Relaxed surfaces of ScHfTiN3 (Imm2)

Miller indices refer to the conventional cell with roughly a = 3.1 Å, b = 4.4 Å, c = 9.4 Å. A slab's termination, or an adsorbate's site, needn't be the most stable one. Unless it was free, the lattice is the bulk crystal's, which may come from another functional.

A (010) slab (5 Hf, 15 N, 5 Sc and 5 Ti atoms), relaxed in r2SCAN:
30
Lattice="3.1292 0 0 0 9.3781 0 0 0 23.8428" pbc="T T F"
N 0 3.068 7.488
Sc 1.565 4.699 7.507
N 0 6.306 7.499
N 0 9.322 7.479
Hf 1.565 1.513 7.605
Ti 1.565 7.797 7.682
N 1.565 1.576 9.684
Ti 0 3.142 9.733
N 1.565 4.632 9.671
Hf 0 6.2 9.727
N 1.565 7.774 9.728
Sc 0 9.325 9.741
Hf 1.565 1.536 11.921
N 0 3.091 11.921
Sc 1.565 4.644 11.921
N 0 6.256 11.921
Ti 1.565 7.804 11.921
N 0 9.331 11.921
Ti 0 3.142 14.11
Hf 0 6.2 14.116
N 1.565 7.774 14.114
Sc 0 9.325 14.102
N 1.565 1.576 14.159
N 1.565 4.632 14.172
Hf 1.565 1.513 16.238
Ti 1.565 7.797 16.16
Sc 1.565 4.699 16.335
N 0 6.306 16.344
N 0 3.068 16.355
N 0 9.322 16.363

A (103) slab (5 Hf, 15 N, 5 Sc and 5 Ti atoms), relaxed in r2SCAN with the first 6 atoms held:
30
Lattice="4.4214 0 0 -2.2107 6.6346 0 0 0 23.8898" pbc="T T F"
Ti 0 2.205 11.932
N 0 4.408 11.923
N 0 0.029 11.967
Sc 2.211 0.021 11.959
N 2.211 2.232 11.958
Hf 2.211 4.441 11.956
N 0 0.018 7.536
N 2.211 2.166 7.486
N 0 4.463 7.501
Sc 2.211 4.463 7.54
Hf 0 2.226 7.607
Ti 0 6.575 7.708
N 0 2.232 9.707
Ti 0 4.432 9.711
N 2.211 4.44 9.715
N 0 6.629 9.738
Sc 2.211 2.246 9.771
Hf 2.211 6.629 9.752
Sc 0 4.428 14.138
N 2.211 0.014 14.216
N 0 2.188 14.174
Hf 2.211 2.229 14.157
N 2.211 4.442 14.156
Ti 2.211 6.6 14.182
Ti 2.211 4.47 16.179
Hf 0 6.61 16.315
Sc 0 2.246 16.362
N 2.211 2.235 16.383
N 0 4.456 16.372
N 2.211 6.597 16.424
